Relaxed point defects in UAl3 (P63/mmc)

Each is one defect in a periodic cell, named by the atoms that it adds and removes. Nearby atoms may have rearranged, and its site needn't be the most stable one. Unless it was free, the lattice is the bulk crystal's, which may come from another functional.

One U vacancy (Al36U11, net moment 2.7 μB), relaxed in r2SCAN:
47
Lattice="0 0.0002 -9.3356 9.3585 5.4025 4.6677 18.7171 -0.0004 18.6712" pbc="T T T"
U 3.181 1.754 -5.742
Al 4.948 0.727 -3.477
U 6.232 3.597 -3.5
Al 6.293 1.576 -1.155
U 3.178 1.756 -1.208
Al 10.757 4.649 -1.161
U 9.359 1.86 -1.118
Al 4.865 0.797 1.188
Al 7.654 0.775 1.184
Al 11.063 0.775 1.184
U 6.246 3.595 1.171
U 12.471 3.595 1.171
Al 9.359 3.83 1.193
Al 6.292 1.57 3.527
Al 12.425 1.57 3.527
U 9.359 1.857 3.522
Al 10.754 4.649 3.536
Al 14.257 4.557 3.513
U 12.485 3.597 5.836
Al 7.746 0.738 5.853
Al 10.972 0.738 5.853
Al 13.769 0.727 5.858
Al 15.629 3.806 5.855
Al 9.359 3.87 5.859
U 15.539 1.755 8.127
Al 12.424 1.576 8.181
Al 14.255 4.554 8.199
Al 18.717 1.79 8.287
Al 17.151 4.496 8.278
Al 20.283 4.496 8.278
Al 13.852 0.796 10.524
Al 17.299 0.925 10.523
Al 20.135 0.925 10.523
Al 15.704 3.681 10.523
Al 21.73 3.681 10.523
Al 18.717 1.786 12.758
Al 17.146 4.498 12.764
Al 20.289 4.498 12.764
Al 23.177 4.557 12.848
U 15.536 1.753 12.929
Al 17.349 0.819 15.192
Al 20.085 0.819 15.192
U 18.717 3.595 15.179
Al 21.805 3.806 15.19
Al 23.179 4.553 17.535
Al 26.678 4.649 17.51
Al 26.68 4.649 22.207

One Al vacancy (Al35U12, net moment 0.3 μB), relaxed in r2SCAN:
47
Lattice="0 0.0002 -9.3356 9.3585 5.4025 4.6677 18.7171 -0.0004 18.6712" pbc="T T T"
Al 1.392 0.779 -8.171
Al 1.426 0.817 -3.502
Al 4.813 0.817 -3.502
Al 6.222 1.609 -1.163
U 9.355 1.789 -1.168
Al 7.972 4.584 -1.162
Al 10.753 4.599 -1.17
U 12.478 3.607 1.136
Al 4.847 0.779 1.165
Al 7.628 0.811 1.171
Al 11.084 0.786 1.168
U 6.25 3.603 1.17
Al 9.378 3.785 1.168
Al 6.236 1.611 3.495
Al 12.478 1.626 3.499
U 9.358 1.791 3.506
Al 7.976 4.592 3.5
Al 10.774 4.589 3.502
Al 14.182 4.589 3.502
Al 7.626 0.79 5.838
Al 11.078 0.812 5.834
Al 13.878 0.812 5.834
Al 9.358 3.776 5.832
Al 15.598 3.776 5.832
U 12.478 3.577 5.861
Al 12.478 1.602 8.176
Al 18.735 1.609 8.172
U 15.601 1.788 8.168
Al 14.203 4.599 8.166
Al 16.984 4.584 8.174
Al 20.458 4.616 8.17
Al 13.872 0.786 10.504
Al 17.328 0.811 10.507
U 18.706 3.603 10.505
Al 15.579 3.785 10.503
Al 18.72 1.611 12.831
U 15.599 1.791 12.842
U 21.837 1.81 12.815
Al 16.98 4.592 12.835
Al 20.46 4.602 12.837
Al 23.213 4.602 12.837
Al 17.33 0.789 15.174
U 18.714 3.604 15.166
U 24.959 3.604 15.166
Al 21.837 3.788 15.179
U 21.837 1.81 17.528
Al 23.215 4.616 17.505
